Relaxed structures: Pm-3m Pd3Sn(111) on Fm-3m Au(111)

1 cell of Pd3Sn(111) on 4 of Au(111), with [1-10] along [10-1]; the film is strained by +3.0% and +3.0% in the plane and −2.4% along its normal. The learned potential PET-MAD placed the film on the substrate, for up to three pairs of terminations. DFT then relaxed up to 6 Å on each side of the interface, with the rest of the substrate held and the rest of the film rigid, and the same atoms of each slab alone.

The interface (20 Au, 15 Pd and 5 Sn atoms), relaxed in r2SCAN+rVV10:
40
Lattice="5.8147 0 0 -2.9074 5.0357 0 0 0 34.56" pbc="T T F"
Au 0.001 1.676 6.877
Au 2.909 1.676 6.877
Au -1.452 4.194 6.877
Au 1.455 4.194 6.877
Au 1.454 2.514 9.305
Au 4.361 2.514 9.305
Au 0 5.032 9.305
Au 2.908 5.032 9.305
Au 1.454 0.839 11.676
Au 4.361 0.839 11.676
Au 0 3.357 11.676
Au 2.907 3.357 11.676
Au 0.007 1.673 14.035
Au 2.911 1.672 14.039
Au -1.447 4.194 14.039
Au 1.459 4.192 14.012
Au -1.444 2.51 16.407
Au 1.468 2.518 16.402
Au 0.023 5.02 16.405
Au 2.912 5.019 16.402
Pd 4.377 0.826 18.699
Pd 0.016 3.344 18.699
Pd 2.926 3.342 18.707
Sn 1.467 0.829 18.788
Sn 1.471 4.181 20.92
Pd 0.007 1.668 20.955
Pd 2.933 1.666 20.954
Pd -1.43 4.175 20.953
Sn -1.436 2.503 23.181
Pd 1.471 2.503 23.181
Pd -2.89 5.02 23.181
Pd 0.017 5.02 23.181
Sn 1.476 0.822 25.424
Pd 4.379 0.82 25.404
Pd 0.018 3.348 25.404
Pd 2.914 3.347 25.409
Pd 0.03 1.656 27.596
Pd 2.919 1.661 27.601
Pd -1.432 4.19 27.603
Sn 1.463 4.182 27.657

The strained slab of Pm-3m Pd3Sn(111) alone (15 Pd and 5 Sn atoms), relaxed in r2SCAN+rVV10:
20
Lattice="5.8147 0 0 -2.9074 5.0357 0 0 0 22.4" pbc="T T F"
Sn 1.456 0.831 6.765
Pd 4.367 0.824 6.783
Pd 0.01 3.347 6.782
Pd 2.915 3.346 6.785
Pd 0.009 1.665 8.979
Pd 2.918 1.661 8.98
Pd -1.439 4.184 8.98
Sn 1.466 4.18 8.952
Sn -1.444 2.503 11.2
Pd 1.464 2.503 11.2
Pd -2.897 5.021 11.2
Pd 0.01 5.021 11.2
Sn 1.469 0.822 13.443
Pd 4.372 0.82 13.423
Pd 0.011 3.349 13.424
Pd 2.907 3.348 13.429
Pd 0.023 1.657 15.615
Pd 2.912 1.662 15.62
Pd -1.44 4.191 15.622
Sn 1.456 4.183 15.676
